Relaxed surfaces of Mg4Mo3O12 (Pnma)

Miller indices refer to the conventional cell with roughly a = 5.2 Å, b = 10.7 Å, c = 17.4 Å. A slab's termination, or an adsorbate's site, needn't be the most stable one. Unless it was free, the lattice is the bulk crystal's, which may come from another functional.

A (001) slab (32 Mg, 24 Mo and 96 O atoms), relaxed in r2SCAN+U:
152
Lattice="10.2897 0 0 0 10.5987 0 0 0 31.6366" pbc="T T F"
O 0.666 9.667 6.335
O 5.591 9.72 6.341
O 5.757 6.384 6.541
Mg 4.861 8.019 6.473
O 7.664 1.114 6.642
O 0.77 6.346 6.571
Mg 10.136 8.016 6.572
O 2.498 1.282 6.764
O 2.227 3.956 6.77
O 7.432 3.853 7
Mg 8.792 2.51 7.431
Mg 3.729 2.64 7.414
Mo 6.361 0.276 7.518
Mo 1.276 0.263 7.557
Mo 6.329 5.075 7.646
O 8.538 7.899 7.571
Mo 1.172 5.004 7.653
O 3.346 7.94 7.691
O 9.998 4.044 8.077
O 4.759 4.152 8.139
O 4.903 1.25 8.203
O 10.05 1.189 8.179
O 2.196 5.438 9.059
O 7.384 5.709 9.095
O 2.274 10.333 9.07
O 7.312 10.404 9.063
Mo 8.755 7.814 9.355
Mo 3.714 7.996 9.421
O 10.006 6.409 9.593
O 4.732 6.572 9.702
O 9.922 9.265 9.651
O 4.801 9.362 9.7
Mg 9.051 0.508 9.829
Mg 3.89 0.685 9.89
Mg 3.896 4.592 9.932
Mg 8.997 4.657 9.895
O 2.928 2.636 10.092
O 8.079 2.68 10.06
O 2.308 7.918 10.542
O 7.475 7.952 10.698
Mg 1.312 6.098 10.837
Mg 1.311 9.749 10.769
Mg 6.572 9.785 10.848
O 0.49 1.191 10.881
O 5.643 1.255 10.908
O 0.477 4.005 10.854
O 5.659 4.077 10.87
Mg 6.542 6.134 10.895
Mo 1.484 2.602 11.21
Mo 6.667 2.656 11.202
O 3.005 0.081 11.656
O 8.186 0.128 11.659
O 2.996 5.21 11.654
O 8.164 5.172 11.693
O 0.183 6.599 12.399
O 5.309 6.617 12.389
O 0.217 9.304 12.399
O 5.344 9.315 12.382
O 1.783 2.636 12.946
O 6.965 2.657 12.94
Mo 4.005 5.654 13.204
Mo 9.166 5.652 13.229
Mo 4.013 10.242 13.191
Mo 9.175 10.241 13.193
Mg 1.112 7.953 13.689
Mg 6.268 7.962 13.667
O 4.268 1.288 13.908
O 9.419 1.285 13.921
O 4.264 4.002 13.886
O 9.427 4.009 13.932
O 2.631 6.612 14.126
O 7.781 6.618 14.139
O 2.662 9.28 14.142
O 7.802 9.294 14.128
Mg 5.586 2.649 14.541
Mg 0.44 2.636 14.57
Mg 3.013 2.642 14.639
Mg 8.16 2.646 14.642
O 0.058 6.599 15.04
O 5.2 6.598 15.015
O 0.083 9.271 15.04
O 5.234 9.276 15.042
O 1.708 1.283 15.285
O 6.842 1.295 15.285
O 1.705 4.004 15.282
O 6.845 4.016 15.264
Mg 3.695 7.953 15.489
Mg 8.832 7.952 15.492
Mo 1.439 5.654 15.973
Mo 6.579 5.665 15.96
Mo 1.441 10.234 15.981
Mo 6.589 10.245 15.98
O 9.541 2.622 16.273
O 4.398 2.668 16.257
O 2.757 6.604 16.763
O 7.898 6.593 16.785
O 2.763 9.299 16.791
O 7.908 9.294 16.77
O 0.429 0.108 17.507
O 5.591 0.12 17.526
O 0.445 5.177 17.519
O 5.575 5.186 17.492
Mo 9.256 2.6 18.012
Mo 4.109 2.695 17.997
O 8.25 1.19 18.339
O 3.083 1.306 18.322
O 8.231 3.992 18.323
O 3.102 4.106 18.312
Mg 3.918 6.209 18.346
Mg 9.099 6.158 18.319
Mg 3.956 9.737 18.325
Mg 9.06 9.675 18.362
O 10.109 7.921 18.469
O 4.961 7.969 18.458
O 0.368 2.608 19.205
O 5.506 2.694 19.195
Mg 6.463 4.673 19.244
Mg 6.538 0.494 19.285
Mg 1.316 0.613 19.257
Mg 1.399 4.805 19.272
O 2.237 6.638 19.523
O 7.369 9.253 19.528
O 7.494 6.4 19.593
O 2.352 9.488 19.597
Mo 6.212 7.777 19.806
Mo 1.075 8.107 19.816
O 9.939 5.503 20.115
O 4.88 5.714 20.077
O 10.028 10.155 20.095
O 4.788 10.399 20.123
O 7.373 1.134 21.026
O 2.316 1.264 21.025
O 7.481 4.02 21.018
O 2.256 4.159 21
Mo 8.938 0.205 21.52
Mo 3.732 0.26 21.494
Mg 1.025 2.738 21.531
Mo 8.886 5.041 21.489
Mo 3.807 5.097 21.526
Mg 6.168 2.576 21.559
O 5.939 7.912 21.583
O 0.824 7.96 21.592
O 10.092 1.375 22.18
O 4.995 3.978 22.222
O 4.788 1.302 22.383
O 9.959 4.022 22.383
O 8.416 6.325 22.608
Mg 2.4 7.894 22.628
Mg 7.515 7.986 22.618
O 3.28 9.57 22.618
O 3.226 6.24 22.801
O 8.39 9.614 22.765

A (001) slab with H added as an adsorbate (1 H, 32 Mg, 24 Mo and 96 O atoms, net moment 1 μB), relaxed in r2SCAN+U with the first 48 atoms held:
153
Lattice="10.2897 0 0 0 10.5987 0 0 0 31.6366" pbc="T T F"
O 0.666 9.667 6.335
O 5.591 9.72 6.341
O 5.757 6.384 6.541
Mg 4.861 8.019 6.473
O 7.664 1.114 6.642
O 0.77 6.346 6.571
Mg 10.136 8.016 6.572
O 2.498 1.282 6.764
O 2.227 3.956 6.77
O 7.432 3.853 7
Mg 8.792 2.51 7.431
Mg 3.729 2.64 7.414
Mo 6.361 0.276 7.518
Mo 1.276 0.263 7.557
Mo 6.329 5.075 7.646
O 8.538 7.899 7.571
Mo 1.172 5.004 7.653
O 3.346 7.94 7.691
O 9.998 4.044 8.077
O 4.759 4.152 8.139
O 4.903 1.25 8.203
O 10.05 1.189 8.179
O 2.196 5.438 9.059
O 7.384 5.709 9.095
O 2.274 10.333 9.07
O 7.312 10.404 9.063
Mo 8.755 7.814 9.355
Mo 3.714 7.996 9.421
O 10.006 6.409 9.593
O 4.732 6.572 9.702
O 9.922 9.265 9.651
O 4.801 9.362 9.7
Mg 9.051 0.508 9.829
Mg 3.89 0.685 9.89
Mg 3.896 4.592 9.932
Mg 8.997 4.657 9.895
O 2.928 2.636 10.092
O 8.079 2.68 10.06
O 2.308 7.918 10.542
O 7.475 7.952 10.698
Mg 1.312 6.098 10.837
Mg 1.311 9.749 10.769
Mg 6.572 9.785 10.848
O 0.49 1.191 10.881
O 5.643 1.255 10.908
O 0.477 4.005 10.854
O 5.659 4.077 10.87
Mg 6.542 6.134 10.895
Mo 1.484 2.602 11.211
Mo 6.665 2.655 11.201
O 3.005 0.083 11.656
O 8.185 0.125 11.657
O 2.998 5.211 11.659
O 8.165 5.174 11.692
O 0.187 6.6 12.401
O 5.309 6.616 12.392
O 0.218 9.3 12.397
O 5.347 9.318 12.384
O 1.784 2.636 12.948
O 6.96 2.654 12.939
Mo 4.005 5.655 13.212
Mo 9.169 5.652 13.226
Mo 4.013 10.246 13.189
Mo 9.176 10.238 13.188
Mg 1.117 7.956 13.69
Mg 6.267 7.969 13.669
O 4.264 1.291 13.912
O 9.424 1.284 13.905
O 4.261 4.005 13.901
O 9.429 4.008 13.922
O 2.631 6.61 14.139
O 7.778 6.618 14.132
O 2.668 9.279 14.137
O 7.807 9.293 14.134
Mg 0.437 2.636 14.569
Mg 3.009 2.64 14.649
Mg 5.583 2.644 14.551
Mg 8.158 2.637 14.626
O 0.056 6.602 15.04
O 5.2 6.607 15.019
O 0.083 9.271 15.039
O 5.241 9.284 15.052
O 6.851 4.014 15.249
O 1.697 1.288 15.297
O 6.843 1.29 15.289
O 1.703 4.008 15.289
Mg 3.697 7.965 15.493
Mg 8.828 7.959 15.486
Mo 6.599 5.667 15.935
Mo 1.434 5.658 15.975
Mo 1.429 10.236 15.992
Mo 6.589 10.247 16.003
O 9.518 2.61 16.246
O 4.396 2.65 16.274
O 2.729 6.638 16.779
O 7.918 6.585 16.772
O 2.77 9.32 16.785
O 7.905 9.284 16.79
O 0.415 0.082 17.522
O 5.581 0.137 17.539
O 0.446 5.188 17.522
O 5.586 5.184 17.46
Mo 9.228 2.579 17.985
Mo 4.098 2.69 18.011
O 8.226 1.171 18.333
O 8.228 3.989 18.31
O 3.104 4.115 18.29
Mg 3.945 6.204 18.281
Mg 9.107 6.161 18.322
Mg 3.949 9.747 18.327
O 3.063 1.313 18.353
O 4.955 7.984 18.431
Mg 9.057 9.652 18.404
O 10.151 7.903 18.534
O 0.354 2.591 19.13
O 5.485 2.714 19.23
Mg 6.488 4.693 19.212
Mg 6.52 0.511 19.305
Mg 1.285 0.587 19.284
Mg 1.352 4.71 19.272
O 7.5 6.433 19.562
O 7.346 9.267 19.554
O 2.336 9.44 19.573
O 2.319 6.513 19.664
Mo 6.192 7.776 19.794
Mo 1.119 8.035 19.88
O 4.93 5.752 20.005
O 9.932 5.521 20.129
O 9.999 10.16 20.143
O 4.757 10.42 20.134
O 7.319 1.202 21.037
O 2.156 4.099 20.974
O 7.462 4.059 21.005
O 2.245 1.194 21.067
Mo 3.611 5.345 21.273
Mo 3.716 0.269 21.519
Mo 8.878 0.258 21.523
Mg 6.056 2.68 21.491
Mo 8.873 5.057 21.499
O 5.91 7.891 21.572
Mg 1.041 2.733 21.673
O 0.922 7.944 21.651
O 10.038 1.399 22.222
O 4.977 4.164 22.27
O 4.727 1.395 22.365
O 9.913 4.033 22.418
O 8.382 6.344 22.615
Mg 7.499 8.011 22.589
O 3.347 9.545 22.634
Mg 2.55 7.805 22.657
O 8.322 9.658 22.758
O 3.16 6.066 22.918
H 5.318 4.697 22.997

A (001) slab with H added as an adsorbate (1 H, 32 Mg, 24 Mo and 96 O atoms, net moment 1 μB), relaxed in r2SCAN+U with the first 48 atoms held:
153
Lattice="10.2897 0 0 0 10.5987 0 0 0 31.6366" pbc="T T F"
O 0.666 9.667 6.335
O 5.591 9.72 6.341
O 5.757 6.384 6.541
Mg 4.861 8.019 6.473
O 7.664 1.114 6.642
O 0.77 6.346 6.571
Mg 10.136 8.016 6.572
O 2.498 1.282 6.764
O 2.227 3.956 6.77
O 7.432 3.853 7
Mg 8.792 2.51 7.431
Mg 3.729 2.64 7.414
Mo 6.361 0.276 7.518
Mo 1.276 0.263 7.557
Mo 6.329 5.075 7.646
O 8.538 7.899 7.571
Mo 1.172 5.004 7.653
O 3.346 7.94 7.691
O 9.998 4.044 8.077
O 4.759 4.152 8.139
O 4.903 1.25 8.203
O 10.05 1.189 8.179
O 2.196 5.438 9.059
O 7.384 5.709 9.095
O 2.274 10.333 9.07
O 7.312 10.404 9.063
Mo 8.755 7.814 9.355
Mo 3.714 7.996 9.421
O 10.006 6.409 9.593
O 4.732 6.572 9.702
O 9.922 9.265 9.651
O 4.801 9.362 9.7
Mg 9.051 0.508 9.829
Mg 3.89 0.685 9.89
Mg 3.896 4.592 9.932
Mg 8.997 4.657 9.895
O 2.928 2.636 10.092
O 8.079 2.68 10.06
O 2.308 7.918 10.542
O 7.475 7.952 10.698
Mg 1.312 6.098 10.837
Mg 1.311 9.749 10.769
Mg 6.572 9.785 10.848
O 0.49 1.191 10.881
O 5.643 1.255 10.908
O 0.477 4.005 10.854
O 5.659 4.077 10.87
Mg 6.542 6.134 10.895
Mo 1.483 2.603 11.209
Mo 6.666 2.656 11.203
O 2.994 5.211 11.65
O 3.009 0.078 11.657
O 8.189 0.125 11.669
O 8.164 5.172 11.693
O 0.191 6.595 12.408
O 5.312 6.617 12.39
O 0.215 9.305 12.403
O 5.349 9.311 12.382
O 1.779 2.639 12.945
O 6.967 2.656 12.942
Mo 4.006 5.649 13.198
Mo 9.168 5.644 13.227
Mo 4.017 10.235 13.188
Mo 9.177 10.238 13.204
Mg 1.113 7.935 13.692
Mg 6.276 7.95 13.665
O 4.275 1.279 13.907
O 9.419 1.278 13.943
O 4.266 3.992 13.865
O 9.426 4.001 13.93
O 2.647 6.615 14.133
O 7.801 6.628 14.135
O 2.655 9.279 14.135
O 7.794 9.303 14.147
Mg 5.586 2.643 14.542
Mg 0.439 2.635 14.581
Mg 3.011 2.645 14.618
Mg 8.156 2.654 14.649
O 5.199 6.568 15.012
O 0.085 9.246 15.037
O 5.24 9.244 15.043
O 0.072 6.575 15.061
O 1.72 1.276 15.26
O 6.851 1.282 15.286
O 1.703 3.999 15.298
O 6.832 4.004 15.283
Mg 3.691 7.921 15.483
Mg 8.838 7.922 15.506
Mo 1.473 10.216 15.935
Mo 1.429 5.634 16.024
Mo 6.55 5.654 15.995
Mo 6.608 10.223 15.955
O 4.375 2.689 16.231
O 9.545 2.667 16.292
O 7.903 6.549 16.788
O 2.754 6.59 16.794
O 2.783 9.279 16.773
O 7.899 9.251 16.793
O 0.463 0.1 17.457
O 5.612 0.088 17.503
O 5.535 5.199 17.524
O 0.414 5.152 17.563
Mo 9.247 2.635 18.028
Mo 4.074 2.714 17.968
O 8.267 1.196 18.292
O 3.095 1.286 18.28
O 3.039 4.096 18.308
Mg 3.982 9.725 18.295
Mg 9.124 9.709 18.295
O 8.195 3.999 18.379
Mg 3.886 6.229 18.432
Mg 9.067 6.158 18.355
O 10.09 7.902 18.457
O 5 7.955 18.524
O 5.487 2.673 19.13
Mg 1.363 0.594 19.202
Mg 6.495 0.657 19.231
O 0.341 2.59 19.244
Mg 6.406 4.716 19.29
Mg 1.363 4.83 19.324
O 2.181 6.661 19.545
O 7.405 6.499 19.552
O 2.422 9.478 19.597
O 7.5 9.426 19.69
Mo 1.042 8.176 19.808
Mo 6.267 7.955 19.861
O 10.144 10.142 20.005
O 4.752 5.535 20.145
O 4.855 10.318 20.092
O 9.856 5.469 20.179
O 7.35 1.267 20.949
O 2.335 1.224 20.974
O 2.162 4.092 21.025
O 7.379 4.1 21.077
Mo 8.704 10.564 21.266
Mo 3.723 0.172 21.426
Mg 0.929 2.592 21.449
Mo 3.724 4.975 21.616
Mo 8.86 4.975 21.575
O 6.012 7.905 21.632
O 0.773 7.963 21.566
Mg 6.139 2.574 21.675
O 4.769 1.208 22.338
O 10.081 1.17 22.258
O 9.881 3.849 22.409
O 4.946 3.929 22.387
O 3.275 9.481 22.546
Mg 2.368 7.812 22.576
O 8.454 6.262 22.719
Mg 7.574 7.945 22.731
O 8.417 9.591 22.806
O 3.12 6.136 22.875
H 9.762 1.377 23.14

A (001) slab with H added as an adsorbate (1 H, 32 Mg, 24 Mo and 96 O atoms, net moment 1 μB), relaxed in r2SCAN+U with the first 48 atoms held:
153
Lattice="10.2897 0 0 0 10.5987 0 0 0 31.6366" pbc="T T F"
O 0.666 9.667 6.335
O 5.591 9.72 6.341
O 5.757 6.384 6.541
Mg 4.861 8.019 6.473
O 7.664 1.114 6.642
O 0.77 6.346 6.571
Mg 10.136 8.016 6.572
O 2.498 1.282 6.764
O 2.227 3.956 6.77
O 7.432 3.853 7
Mg 8.792 2.51 7.431
Mg 3.729 2.64 7.414
Mo 6.361 0.276 7.518
Mo 1.276 0.263 7.557
Mo 6.329 5.075 7.646
O 8.538 7.899 7.571
Mo 1.172 5.004 7.653
O 3.346 7.94 7.691
O 9.998 4.044 8.077
O 4.759 4.152 8.139
O 4.903 1.25 8.203
O 10.05 1.189 8.179
O 2.196 5.438 9.059
O 7.384 5.709 9.095
O 2.274 10.333 9.07
O 7.312 10.404 9.063
Mo 8.755 7.814 9.355
Mo 3.714 7.996 9.421
O 10.006 6.409 9.593
O 4.732 6.572 9.702
O 9.922 9.265 9.651
O 4.801 9.362 9.7
Mg 9.051 0.508 9.829
Mg 3.89 0.685 9.89
Mg 3.896 4.592 9.932
Mg 8.997 4.657 9.895
O 2.928 2.636 10.092
O 8.079 2.68 10.06
O 2.308 7.918 10.542
O 7.475 7.952 10.698
Mg 1.312 6.098 10.837
Mg 1.311 9.749 10.769
Mg 6.572 9.785 10.848
O 0.49 1.191 10.881
O 5.643 1.255 10.908
O 0.477 4.005 10.854
O 5.659 4.077 10.87
Mg 6.542 6.134 10.895
Mo 1.483 2.602 11.211
Mo 6.666 2.655 11.202
O 3.002 0.084 11.654
O 8.18 0.133 11.658
O 2.998 5.213 11.655
O 8.168 5.176 11.696
O 0.185 6.607 12.396
O 5.308 6.622 12.385
O 0.213 9.314 12.403
O 5.347 9.321 12.39
O 1.776 2.637 12.948
O 6.96 2.659 12.941
Mo 4.003 5.668 13.205
Mo 9.167 5.667 13.228
Mo 4.012 10.254 13.189
Mo 9.17 10.254 13.193
Mg 1.114 7.973 13.687
Mg 6.264 7.985 13.672
O 4.265 1.305 13.891
O 9.413 1.304 13.908
O 4.257 4.02 13.901
O 9.426 4.03 13.95
O 2.616 6.605 14.129
O 7.772 6.629 14.128
O 2.677 9.27 14.134
O 7.81 9.303 14.14
Mg 5.578 2.66 14.544
Mg 0.433 2.644 14.58
Mg 3.003 2.641 14.634
Mg 8.153 2.653 14.639
O 0.057 6.645 15.033
O 5.199 6.642 15.008
O 0.076 9.318 15.042
O 5.238 9.317 15.066
O 6.846 4.032 15.25
O 1.693 1.294 15.3
O 6.834 1.312 15.305
O 1.705 4.018 15.281
Mg 3.694 7.991 15.494
Mg 8.824 7.991 15.493
Mo 1.443 5.676 15.941
Mo 6.599 5.69 15.919
Mo 1.403 10.253 16.029
Mo 6.574 10.275 16.034
O 4.38 2.644 16.247
O 9.519 2.607 16.277
O 7.909 6.625 16.764
O 2.738 6.652 16.751
O 7.902 9.324 16.811
O 2.761 9.352 16.801
O 5.6 5.229 17.448
O 0.44 5.209 17.486
O 0.392 0.114 17.558
O 5.571 0.17 17.573
Mo 9.239 2.601 18.016
Mo 4.085 2.676 17.985
O 8.241 4.017 18.316
O 3.107 4.116 18.263
Mg 3.946 6.215 18.274
Mg 9.108 6.184 18.296
O 8.22 1.215 18.397
O 3.044 1.304 18.364
O 4.94 8.026 18.431
Mg 9.026 9.671 18.448
Mg 3.926 9.787 18.355
O 10.129 7.939 18.531
O 0.358 2.637 19.192
O 5.488 2.734 19.152
Mg 1.375 4.743 19.216
Mg 6.49 4.692 19.21
Mg 1.274 0.58 19.319
Mg 6.489 0.566 19.355
O 2.315 6.544 19.549
O 7.525 6.441 19.586
O 7.305 9.291 19.588
O 2.304 9.435 19.588
Mo 6.173 7.758 19.772
Mo 1.13 7.991 19.854
O 4.953 5.772 19.977
O 9.977 5.572 20.091
O 9.962 10.206 20.189
O 4.715 10.485 20.181
O 2.219 4.107 20.928
O 7.498 4.091 21.031
O 2.221 1.226 21.101
O 7.256 1.249 21.112
Mo 3.764 5.119 21.346
Mo 8.835 0.313 21.536
Mg 0.967 2.777 21.538
Mo 8.895 5.139 21.465
Mo 3.708 0.338 21.58
O 0.996 7.855 21.648
O 5.853 7.901 21.552
Mg 6.128 2.757 21.736
O 9.942 1.529 22.192
O 4.956 4.163 22.382
O 9.974 4.154 22.389
O 4.716 1.437 22.451
Mg 7.468 8.065 22.518
O 8.421 6.438 22.564
Mg 2.595 7.879 22.649
O 3.34 9.611 22.701
O 8.336 9.681 22.766
O 3.411 6.224 23.06
H 4.043 5.869 23.696

A (001) slab with H added as an adsorbate (1 H, 32 Mg, 24 Mo and 96 O atoms, net moment 1 μB), relaxed in r2SCAN+U with the first 48 atoms held:
153
Lattice="10.2897 0 0 0 10.5987 0 0 0 31.6366" pbc="T T F"
O 0.666 9.667 6.335
O 5.591 9.72 6.341
O 5.757 6.384 6.541
Mg 4.861 8.019 6.473
O 7.664 1.114 6.642
O 0.77 6.346 6.571
Mg 10.136 8.016 6.572
O 2.498 1.282 6.764
O 2.227 3.956 6.77
O 7.432 3.853 7
Mg 8.792 2.51 7.431
Mg 3.729 2.64 7.414
Mo 6.361 0.276 7.518
Mo 1.276 0.263 7.557
Mo 6.329 5.075 7.646
O 8.538 7.899 7.571
Mo 1.172 5.004 7.653
O 3.346 7.94 7.691
O 9.998 4.044 8.077
O 4.759 4.152 8.139
O 4.903 1.25 8.203
O 10.05 1.189 8.179
O 2.196 5.438 9.059
O 7.384 5.709 9.095
O 2.274 10.333 9.07
O 7.312 10.404 9.063
Mo 8.755 7.814 9.355
Mo 3.714 7.996 9.421
O 10.006 6.409 9.593
O 4.732 6.572 9.702
O 9.922 9.265 9.651
O 4.801 9.362 9.7
Mg 9.051 0.508 9.829
Mg 3.89 0.685 9.89
Mg 3.896 4.592 9.932
Mg 8.997 4.657 9.895
O 2.928 2.636 10.092
O 8.079 2.68 10.06
O 2.308 7.918 10.542
O 7.475 7.952 10.698
Mg 1.312 6.098 10.837
Mg 1.311 9.749 10.769
Mg 6.572 9.785 10.848
O 0.49 1.191 10.881
O 5.643 1.255 10.908
O 0.477 4.005 10.854
O 5.659 4.077 10.87
Mg 6.542 6.134 10.895
Mo 1.484 2.602 11.212
Mo 6.666 2.655 11.201
O 3.004 0.084 11.655
O 8.183 0.128 11.655
O 2.999 5.212 11.661
O 8.167 5.174 11.694
O 0.189 6.601 12.4
O 5.308 6.616 12.389
O 0.217 9.304 12.397
O 5.345 9.319 12.385
O 1.784 2.639 12.948
O 6.961 2.654 12.939
Mo 4.005 5.66 13.213
Mo 9.171 5.656 13.227
Mo 4.012 10.248 13.19
Mo 9.174 10.243 13.187
Mg 1.117 7.962 13.689
Mg 6.264 7.977 13.668
O 4.265 1.296 13.906
O 9.423 1.291 13.901
O 4.261 4.011 13.908
O 9.431 4.017 13.935
O 2.623 6.603 14.144
O 7.776 6.624 14.125
O 2.673 9.272 14.137
O 7.807 9.297 14.131
Mg 5.583 2.65 14.549
Mg 0.438 2.639 14.572
Mg 3.01 2.638 14.648
Mg 8.159 2.637 14.628
O 0.06 6.625 15.039
O 5.201 6.625 15.013
O 0.078 9.295 15.034
O 5.238 9.301 15.054
O 6.857 4.021 15.239
O 1.696 1.29 15.295
O 6.839 1.299 15.296
O 1.709 4.013 15.288
Mg 3.699 7.977 15.502
Mg 8.826 7.974 15.482
Mo 6.605 5.674 15.918
Mo 1.446 5.668 15.957
Mo 1.414 10.242 16.005
Mo 6.578 10.258 16.016
O 4.397 2.642 16.274
O 9.521 2.597 16.257
O 2.733 6.65 16.781
O 7.914 6.607 16.764
O 2.765 9.343 16.792
O 7.904 9.303 16.789
O 5.598 5.191 17.439
O 0.395 0.098 17.53
O 0.447 5.2 17.501
O 5.569 0.148 17.552
Mo 9.227 2.575 17.995
Mo 4.092 2.687 18.01
O 8.233 3.992 18.294
O 3.106 4.125 18.27
Mg 3.966 6.203 18.278
Mg 9.112 6.171 18.301
Mg 3.937 9.751 18.344
O 8.212 1.181 18.357
O 3.047 1.319 18.362
O 4.95 8 18.413
Mg 9.034 9.644 18.421
O 10.156 7.916 18.523
O 0.346 2.607 19.167
O 5.474 2.727 19.228
Mg 1.354 4.714 19.229
Mg 6.494 4.698 19.199
Mg 6.504 0.482 19.321
Mg 1.27 0.571 19.291
O 7.323 9.246 19.539
O 7.54 6.421 19.579
O 2.308 9.424 19.572
O 2.336 6.522 19.687
Mo 6.174 7.73 19.779
Mo 1.105 8.017 19.888
O 4.98 5.766 19.977
O 9.961 5.545 20.099
O 9.976 10.163 20.153
O 4.717 10.449 20.161
O 2.202 4.074 20.921
O 7.48 4.048 20.979
O 2.215 1.205 21.068
O 7.271 1.183 21.056
Mo 3.564 5.364 21.259
Mo 8.845 0.254 21.521
Mg 6.059 2.7 21.476
Mo 8.863 5.093 21.453
O 5.869 7.933 21.538
Mo 3.697 0.317 21.551
Mg 0.971 2.75 21.552
O 0.89 7.949 21.661
O 9.965 1.459 22.177
O 4.942 4.151 22.247
O 4.703 1.446 22.394
O 9.932 4.092 22.371
O 8.372 6.369 22.573
Mg 7.439 8.01 22.579
Mg 2.459 7.926 22.743
O 3.303 9.629 22.7
O 8.334 9.624 22.747
O 3.318 6.288 22.848
H 4.674 4.102 23.168

A (001) slab with H added as an adsorbate (1 H, 32 Mg, 24 Mo and 96 O atoms, net moment 1 μB), relaxed in r2SCAN+U with the first 48 atoms held:
153
Lattice="10.2897 0 0 0 10.5987 0 0 0 31.6366" pbc="T T F"
O 0.666 9.667 6.335
O 5.591 9.72 6.341
O 5.757 6.384 6.541
Mg 4.861 8.019 6.473
O 7.664 1.114 6.642
O 0.77 6.346 6.571
Mg 10.136 8.016 6.572
O 2.498 1.282 6.764
O 2.227 3.956 6.77
O 7.432 3.853 7
Mg 8.792 2.51 7.431
Mg 3.729 2.64 7.414
Mo 6.361 0.276 7.518
Mo 1.276 0.263 7.557
Mo 6.329 5.075 7.646
O 8.538 7.899 7.571
Mo 1.172 5.004 7.653
O 3.346 7.94 7.691
O 9.998 4.044 8.077
O 4.759 4.152 8.139
O 4.903 1.25 8.203
O 10.05 1.189 8.179
O 2.196 5.438 9.059
O 7.384 5.709 9.095
O 2.274 10.333 9.07
O 7.312 10.404 9.063
Mo 8.755 7.814 9.355
Mo 3.714 7.996 9.421
O 10.006 6.409 9.593
O 4.732 6.572 9.702
O 9.922 9.265 9.651
O 4.801 9.362 9.7
Mg 9.051 0.508 9.829
Mg 3.89 0.685 9.89
Mg 3.896 4.592 9.932
Mg 8.997 4.657 9.895
O 2.928 2.636 10.092
O 8.079 2.68 10.06
O 2.308 7.918 10.542
O 7.475 7.952 10.698
Mg 1.312 6.098 10.837
Mg 1.311 9.749 10.769
Mg 6.572 9.785 10.848
O 0.49 1.191 10.881
O 5.643 1.255 10.908
O 0.477 4.005 10.854
O 5.659 4.077 10.87
Mg 6.542 6.134 10.895
Mo 1.483 2.603 11.209
Mo 6.667 2.656 11.203
O 2.995 5.212 11.65
O 3.008 0.08 11.656
O 8.188 0.125 11.666
O 8.163 5.171 11.694
O 0.187 6.593 12.405
O 5.312 6.618 12.39
O 0.216 9.303 12.4
O 5.347 9.31 12.38
O 1.779 2.641 12.944
O 6.966 2.656 12.942
Mo 9.167 5.642 13.23
Mo 4.006 5.651 13.198
Mo 4.017 10.238 13.187
Mo 9.176 10.234 13.201
Mg 1.111 7.936 13.689
Mg 6.276 7.952 13.665
O 4.274 1.282 13.905
O 9.419 1.274 13.941
O 4.268 3.995 13.865
O 9.425 3.997 13.928
O 2.643 6.612 14.131
O 7.797 6.623 14.14
O 2.654 9.278 14.131
O 7.796 9.298 14.142
Mg 5.586 2.645 14.545
Mg 0.439 2.632 14.581
Mg 3.012 2.649 14.619
Mg 8.156 2.646 14.65
O 5.2 6.574 15.013
O 0.086 9.242 15.039
O 5.236 9.25 15.037
O 0.066 6.57 15.055
O 1.723 1.274 15.256
O 6.844 1.282 15.287
O 1.703 4 15.294
O 6.836 4.007 15.279
Mg 3.691 7.929 15.479
Mg 8.838 7.923 15.506
Mo 1.473 10.218 15.934
Mo 1.433 5.639 16.014
Mo 6.555 5.654 15.989
Mo 6.598 10.224 15.963
O 4.375 2.693 16.235
O 9.542 2.652 16.288
O 2.757 6.594 16.786
O 7.899 6.554 16.793
O 2.785 9.285 16.772
O 7.891 9.253 16.788
O 0.458 0.105 17.45
O 5.599 0.087 17.508
O 5.543 5.198 17.52
O 0.425 5.149 17.55
Mo 9.243 2.613 18.024
Mo 4.079 2.722 17.974
O 8.257 1.177 18.295
O 3.088 1.307 18.289
O 3.063 4.116 18.325
Mg 9.08 6.145 18.343
Mg 3.977 9.717 18.311
Mg 9.118 9.697 18.289
O 8.199 3.983 18.366
Mg 3.895 6.24 18.417
O 10.093 7.894 18.427
O 5.013 7.97 18.533
O 5.492 2.687 19.138
Mg 1.353 0.592 19.207
Mg 6.491 0.612 19.239
O 0.339 2.577 19.237
Mg 6.415 4.706 19.283
Mg 1.37 4.82 19.316
O 2.189 6.651 19.54
O 7.451 6.459 19.584
O 2.398 9.471 19.58
O 7.479 9.378 19.698
Mo 1.035 8.161 19.79
Mo 6.261 7.881 19.886
O 10.127 10.13 19.993
O 4.817 5.669 20.143
O 4.818 10.355 20.107
O 9.875 5.455 20.158
O 7.33 1.225 20.947
O 2.325 1.233 20.987
O 2.163 4.103 21.032
O 7.378 4.076 21.063
Mo 8.7 10.534 21.267
Mo 3.718 0.201 21.46
Mg 0.923 2.606 21.455
Mo 8.849 4.983 21.544
Mg 6.133 2.557 21.624
Mo 3.722 5.031 21.557
O 0.746 7.958 21.551
O 6.023 7.909 21.657
O 10.06 1.184 22.239
O 4.888 3.894 22.266
O 4.77 1.222 22.379
O 9.87 3.867 22.391
Mg 2.319 7.864 22.589
O 3.251 9.509 22.573
O 8.444 6.262 22.696
O 3.146 6.215 22.8
Mg 7.585 7.955 22.752
O 8.437 9.593 22.841
H 9.715 1.389 23.112
